Relaxed point defects in Ag3SiO4 (R3c)

Each is one defect in a periodic cell, named by the atoms that it adds and removes. Nearby atoms may have rearranged, and its site needn't be the most stable one. Unless it was free, the lattice is the bulk crystal's, which may come from another functional.

One O vacancy (Ag24O31Si8, net moment 4.2 μB), relaxed in r2SCAN:
63
Lattice="8.3979 -4.8485 3.4302 -8.3979 -4.8485 3.4302 0 -9.6971 -3.4302" pbc="T T T"
Si 0 -9.697 -2.441
O 0.025 -11.255 -1.971
O -1.362 -8.94 -1.971
O 1.337 -8.896 -1.971
Ag -0.708 -12.384 -0.131
Ag 2.681 -8.967 -0.131
Ag -1.973 -7.74 -0.131
O -3.755 -13.357 0.143
O 5.047 -11.12 0.143
O -1.291 -4.615 0.143
O 3.97 -13.577 0.199
O -5.345 -11.195 0.199
O 1.375 -4.319 0.199
O 2.409 -11.369 0.298
O -2.652 -10.948 0.298
O 0.243 -6.775 0.298
Si 3.83 -12.031 0.759
Si -3.936 -11.848 0.759
Si 0.106 -5.213 0.759
Ag 5.301 -15.251 1.42
Ag -7.46 -11.511 1.42
Ag 2.16 -2.329 1.42
Ag -3.4 -14.833 1.733
Ag 6.148 -10.074 1.733
Ag -2.748 -4.185 1.733
Ag 2.119 -16.932 1.786
O -0.044 -15.949 1.797
O -1.135 -13.485 1.819
O 3.848 -8.786 1.819
Ag -7.325 -7.915 1.786
O -2.713 -6.82 1.819
O 5.436 -6.609 1.797
O -5.392 -6.533 1.797
Ag 5.206 -4.244 1.786
O 1.511 -13.786 1.874
Ag 1.001 -11.228 1.945
Ag -1.826 -9.799 1.945
O -4.297 -8.961 1.874
Ag 0.825 -8.065 1.945
O 2.786 -6.344 1.874
Si 0.087 -14.413 2.392
O 4.038 -12.066 2.393
O -4.071 -12.01 2.393
Si -4.128 -7.414 2.392
Si 4.041 -7.264 2.392
O 0.033 -5.016 2.393
Ag -1.354 -17.044 3.235
Ag 3.26 -13.915 3.239
Ag -5.283 -10.411 3.239
Ag 7.04 -7.196 3.235
Ag -5.686 -4.851 3.235
Ag 2.023 -4.765 3.239
Ag -2.071 -12.418 3.48
Ag 3.392 -10.13 3.48
Ag -1.321 -6.543 3.48
O 0.034 -11.231 3.935
O -1.345 -8.96 3.935
O 1.311 -8.901 3.935
O 0.025 -14.474 4.024
O -4.149 -7.331 4.024
O 4.124 -7.287 4.024
Si 0 -9.697 4.502
O 0 -9.697 6.158
